Relaxed structures: Fm-3m K2SiF6(111) on P63/mmc GaSe(0001)

3 cells of K2SiF6(111) on 7 of GaSe(0001), with [2-1-1] along [5-4-10]; the film is strained by +2.7% and +2.7% in the plane and −1.7% along its normal. The learned potential PET-MAD placed the film on the substrate, for up to three pairs of terminations. DFT then relaxed up to 6 Å on each side of the interface, with the rest of the substrate held and the rest of the film rigid, and the same atoms of each slab alone.

The interface (72 F, 42 Ga, 24 K, 42 Se and 12 Si atoms), relaxed in r2SCAN+rVV10:
192
Lattice="-1.8787 9.7623 0 -7.515 -6.5082 0 0 0 53.76" pbc="T T F"
Se -7.516 -4.335 7.142
Se -5.637 -1.081 7.142
Se -1.88 -1.081 7.142
Se -7.516 2.173 7.142
Se -3.759 2.173 7.142
Se -5.637 5.427 7.142
Se -1.88 5.427 7.142
Ga -7.517 -2.167 8.306
Ga -3.76 -2.167 8.306
Ga -5.638 1.087 8.306
Ga -1.881 1.087 8.306
Ga -7.517 4.341 8.306
Ga -3.76 4.341 8.306
Ga -1.881 7.596 8.306
Ga -7.514 -2.17 10.746
Ga -3.756 -2.17 10.746
Ga -5.635 1.085 10.746
Ga -1.878 1.085 10.746
Ga -7.514 4.339 10.746
Ga -3.756 4.339 10.746
Ga -1.878 7.593 10.746
Se -7.515 -4.339 11.908
Se -5.636 -1.085 11.908
Se -1.879 -1.085 11.908
Se -7.515 2.169 11.908
Se -3.758 2.169 11.908
Se -5.636 5.423 11.908
Se -1.879 5.423 11.908
Se -7.515 -2.169 15.167
Se -3.758 -2.169 15.167
Se -5.636 1.085 15.167
Se -1.879 1.085 15.167
Se -7.515 4.339 15.167
Se -3.757 4.339 15.167
Se -1.879 7.593 15.167
Ga -7.515 -4.339 16.327
Ga -5.636 -1.085 16.327
Ga -1.879 -1.085 16.327
Ga -7.515 2.169 16.327
Ga -3.758 2.169 16.327
Ga -5.636 5.423 16.327
Ga -1.879 5.423 16.327
Ga -7.515 -4.339 18.76
Ga -5.636 -1.085 18.76
Ga -1.879 -1.085 18.76
Ga -7.515 2.169 18.76
Ga -3.758 2.169 18.76
Ga -5.636 5.423 18.76
Ga -1.879 5.423 18.76
Se -7.515 -2.169 19.919
Se -3.758 -2.169 19.919
Se -5.636 1.085 19.919
Se -1.879 1.085 19.919
Se -7.515 4.339 19.919
Se -3.757 4.339 19.919
Se -1.879 7.593 19.919
Se -7.515 -4.339 23.179
Se -5.636 -1.085 23.179
Se -1.879 -1.085 23.179
Se -7.515 2.169 23.179
Se -3.758 2.169 23.179
Se -5.636 5.423 23.179
Se -1.879 5.423 23.179
Ga -7.514 -2.17 24.336
Ga -3.76 -2.167 24.337
Ga -5.637 1.085 24.344
Ga -1.879 1.086 24.328
Ga -7.517 4.336 24.335
Ga -3.755 4.338 24.335
Ga -1.879 7.594 24.339
Ga -1.875 1.09 26.749
Ga -7.512 -2.176 26.765
Ga -3.763 -2.15 26.772
Ga -5.642 1.084 26.78
Ga -7.537 4.326 26.766
Ga -3.744 4.321 26.769
Ga -1.867 7.594 26.773
Se -7.519 -4.342 27.928
Se -5.644 -1.086 27.941
Se -1.877 -1.079 27.918
Se -7.518 2.168 27.946
Se -3.751 2.159 27.93
Se -5.637 5.421 27.89
Se -1.871 5.421 27.925
F -6.745 -5.181 31.121
F -5.988 -2.881 31.078
F -2.735 -2.284 31.104
K -7.649 -0.534 31.06
F -4.825 0.3 31.077
K -2.018 0.56 31.081
F -6.463 2.08 31.122
F -0.846 3.142 31.083
F -3.017 5.661 31.113
F -2.235 7.954 31.051
F -4.102 2.612 31.172
K -5.775 4.868 31.201
Si -7.035 -3.792 32.039
Si -3.271 7.052 32.033
Si -5.14 1.629 32.07
F -7.317 -2.422 33.015
F -1.649 -1.335 33.011
F -6.169 0.662 33.025
F -0.555 1.809 33.047
F -1.942 6.629 33.02
F -5.724 -4.208 33.054
F -3.829 1.184 33.066
F -5.457 2.949 33.108
F -4.291 6.156 33.073
K -4.521 -1.621 33.152
K -8.293 2.704 33.158
K -2.628 3.807 33.168
K -7.024 -3.794 35.497
K -5.146 1.629 35.497
K -3.267 7.053 35.497
F -4.116 -2.947 35.595
F -5.868 -1.313 35.596
F -3.576 -0.615 35.593
F -7.874 1.392 35.595
F -2.237 2.476 35.595
F -7.333 3.724 35.593
F -3.989 4.111 35.596
F -1.697 4.809 35.593
F -2.11 9.534 35.596
Si -4.519 -1.625 36.576
Si -8.277 2.714 36.576
Si -2.641 3.799 36.576
F -6.8 -5.725 37.557
F -5.463 -2.635 37.559
F -3.172 -1.936 37.558
F -4.921 -0.301 37.557
F -6.929 2.403 37.558
F -3.584 2.788 37.559
F -1.293 3.488 37.558
F -3.043 5.122 37.557
F -1.706 8.212 37.559
K -7.65 -0.54 37.655
K -2.014 0.545 37.655
K -5.771 4.884 37.655
K -4.519 -1.625 39.982
K -8.277 2.714 39.982
K -2.64 3.799 39.982
F -7.247 -1.863 40.08
F -1.611 -0.778 40.08
F -6.707 0.47 40.078
F -3.362 0.856 40.081
F -1.071 1.555 40.078
F -5.369 3.561 40.08
F -7.12 5.195 40.081
F -4.828 5.893 40.078
F -1.484 6.28 40.081
Si -7.65 -0.54 41.061
Si -2.014 0.545 41.061
Si -5.772 4.883 41.061
F -4.295 -3.555 42.042
F -6.303 -0.851 42.043
F -2.958 -0.466 42.044
F -0.667 0.234 42.043
F -8.053 0.783 42.042
F -2.417 1.868 42.042
F -6.716 3.873 42.044
F -4.424 4.572 42.043
F -1.079 4.958 42.044
K -7.024 -3.794 42.141
K -5.145 1.63 42.141
K -3.266 7.053 42.141
K -7.648 -0.546 44.481
K -2.012 0.538 44.481
K -5.769 4.877 44.481
F -6.736 -5.153 44.624
F -5.996 -2.872 44.628
F -2.704 -2.287 44.628
F -4.857 0.271 44.624
F -6.461 2.052 44.628
F -4.118 2.551 44.628
F -0.825 3.136 44.628
F -2.978 5.694 44.624
F -2.239 7.974 44.628
Si -7.023 -3.801 45.621
Si -5.145 1.623 45.621
Si -3.266 7.046 45.621
F -5.695 -4.234 46.571
F -7.313 -2.436 46.575
K -4.516 -1.631 46.588
F -1.677 -1.351 46.575
F -6.183 0.686 46.57
F -3.816 1.189 46.571
F -0.547 1.771 46.57
K -8.274 2.708 46.588
F -5.434 2.988 46.575
K -2.637 3.793 46.588
F -4.304 6.109 46.57
F -1.937 6.612 46.571

The strained slab of Fm-3m K2SiF6(111) alone (72 F, 24 K and 12 Si atoms), relaxed in r2SCAN+rVV10:
108
Lattice="-1.8787 9.7623 0 -7.515 -6.5082 0 0 0 28.8" pbc="T T F"
K -7.651 -0.54 6.649
K -2.015 0.544 6.65
K -5.773 4.883 6.65
F -6.736 -5.162 6.664
F -5.988 -2.859 6.662
F -2.72 -2.277 6.664
F -4.858 0.261 6.664
F -6.478 2.062 6.664
F -4.109 2.564 6.662
F -0.841 3.146 6.664
F -2.98 5.684 6.664
F -2.229 7.987 6.662
Si -7.026 -3.794 7.611
Si -5.147 1.629 7.611
Si -3.268 7.053 7.611
F -5.707 -4.22 8.608
F -7.314 -2.439 8.608
F -1.677 -1.354 8.608
F -6.175 0.703 8.61
F -3.829 1.203 8.608
F -0.538 1.787 8.61
F -5.435 2.984 8.608
F -4.296 6.127 8.61
F -1.95 6.626 8.607
K -4.52 -1.625 8.737
K -8.278 2.714 8.737
K -2.642 3.798 8.737
K -7.021 -3.791 11.078
K -5.142 1.633 11.078
K -3.263 7.056 11.078
F -4.112 -2.944 11.176
F -5.864 -1.31 11.177
F -3.572 -0.612 11.175
F -7.87 1.395 11.176
F -2.234 2.479 11.176
F -7.33 3.727 11.175
F -3.985 4.114 11.177
F -1.694 4.812 11.175
F -2.107 9.537 11.177
Si -4.516 -1.622 12.158
Si -8.273 2.717 12.158
Si -2.637 3.802 12.158
F -6.797 -5.722 13.139
F -5.46 -2.632 13.14
F -3.168 -1.933 13.139
F -4.918 -0.298 13.139
F -6.926 2.406 13.139
F -3.581 2.791 13.14
F -1.289 3.491 13.139
F -3.039 5.125 13.139
F -1.702 8.215 13.14
K -7.647 -0.537 13.237
K -2.01 0.548 13.237
K -5.768 4.887 13.237
K -4.516 -1.621 15.564
K -8.273 2.717 15.564
K -2.637 3.802 15.564
F -7.244 -1.859 15.662
F -1.608 -0.775 15.662
F -6.704 0.473 15.66
F -3.359 0.859 15.663
F -1.067 1.558 15.66
F -5.365 3.564 15.662
F -7.117 5.198 15.663
F -4.825 5.896 15.66
F -1.48 6.283 15.663
Si -7.647 -0.537 16.643
Si -2.011 0.548 16.643
Si -5.768 4.886 16.643
F -4.292 -3.552 17.624
F -6.299 -0.848 17.625
F -2.955 -0.463 17.626
F -0.663 0.237 17.625
F -8.049 0.786 17.624
F -2.413 1.871 17.624
F -6.712 3.876 17.626
F -4.421 4.576 17.625
F -1.076 4.961 17.626
K -7.02 -3.791 17.722
K -5.142 1.633 17.722
K -3.263 7.056 17.722
K -7.645 -0.543 20.063
K -2.008 0.541 20.063
K -5.766 4.88 20.063
F -6.732 -5.15 20.206
F -5.993 -2.869 20.21
F -2.7 -2.284 20.21
F -4.854 0.274 20.206
F -6.458 2.055 20.21
F -4.114 2.554 20.21
F -0.822 3.14 20.21
F -2.975 5.697 20.206
F -2.235 7.978 20.21
Si -7.02 -3.798 21.203
Si -5.141 1.626 21.203
Si -3.262 7.049 21.203
F -5.691 -4.231 22.152
F -7.309 -2.433 22.156
K -4.513 -1.628 22.17
F -1.673 -1.348 22.156
F -6.18 0.689 22.151
F -3.813 1.192 22.152
F -0.543 1.774 22.151
K -8.27 2.711 22.17
F -5.431 2.991 22.156
K -2.634 3.796 22.17
F -4.301 6.113 22.151
F -1.934 6.616 22.152
